Relaxed point defects in Sr5Si2N6 (C2/c)

Each is one defect in a periodic cell, named by the atoms that it adds and removes. Nearby atoms may have rearranged, and its site needn't be the most stable one. Unless it was free, the lattice is the bulk crystal's, which may come from another functional.

One N vacancy (N35Si12Sr30, net moment 1 μB), relaxed in r2SCAN:
77
Lattice="-10.1321 0 0.0026 25.3304 -9.7126 -0.0066 -12.5208 0 13.1586" pbc="T T T"
Sr 19.642 -8.012 0.039
Sr -0.617 -1.565 0.036
Sr 4.459 -4.766 0.075
N 2.649 -2.696 0.736
N 22.927 -9.194 0.754
N 7.757 -5.938 0.791
Si -7.537 -0.872 0.932
Si 12.729 -7.364 0.955
Si 7.68 -4.115 0.991
N 14.228 -6.822 1.624
N -0.964 -3.558 1.666
N -6.06 -0.346 1.655
N -8.957 -0.313 1.778
N 11.329 -6.849 1.877
N 6.258 -3.627 1.904
Sr 21.265 -9.229 2.812
Sr 6.12 -6.038 2.815
Sr 1.061 -2.703 2.897
Sr 14.503 -9.065 3.125
Sr 9.516 -5.761 3.243
Sr -5.688 -2.54 3.296
Sr 17.939 -9.251 3.738
Sr 2.814 -6.065 3.763
Sr -2.255 -2.788 3.775
N 7.756 -6.831 4.742
N 2.695 -3.718 4.676
N -12.572 -0.381 4.667
N -0.233 -3.706 4.928
N -5.344 -0.359 4.92
N 4.855 -6.957 4.95
Si 1.279 -4.204 5.595
Si -3.841 -0.898 5.585
Si 6.37 -7.275 5.683
N 1.265 -6.03 5.85
N -3.9 -2.716 5.811
Sr 9.604 -8.025 6.498
Sr -10.725 -1.601 6.486
Sr 13.309 -8.207 6.627
Sr 4.492 -4.82 6.553
Sr -6.855 -1.784 6.628
Sr -1.771 -4.975 6.669
N 1.491 -3.825 7.336
N -13.742 -0.547 7.331
N 6.538 -6.887 7.422
Si 6.523 -8.753 7.52
Si -3.657 -2.371 7.547
Si 1.443 -5.637 7.583
N 8.002 -9.336 8.178
N -2.151 -2.899 8.211
N 15.215 -9.358 8.325
N 2.931 -6.169 8.272
N 0.025 -6.139 8.491
N -5.059 -2.883 8.475
Sr 4.928 -7.016 9.436
Sr -0.121 -3.75 9.388
Sr -15.326 -0.494 9.386
Sr -11.918 -0.747 9.841
Sr 8.357 -7.199 9.888
Sr -6.824 -3.997 9.904
Sr -3.437 -3.769 10.312
Sr -8.495 -0.527 10.28
Sr 1.621 -6.97 10.36
N 11.607 -9.37 11.248
N -8.646 -2.903 11.246
N -3.586 -6.135 11.291
N 8.701 -9.412 11.484
N 3.648 -6.142 11.527
N -11.553 -2.904 11.47
Si -10.058 -2.368 12.149
Si 10.19 -8.864 12.165
Si -4.989 -5.607 12.204
N -20.207 -0.544 12.329
N -0.021 -7.042 12.372
N -5.048 -3.782 12.401
Sr 3.283 -8.208 13.064
Sr -1.761 -4.929 13.12
Sr -16.993 -1.714 13.101
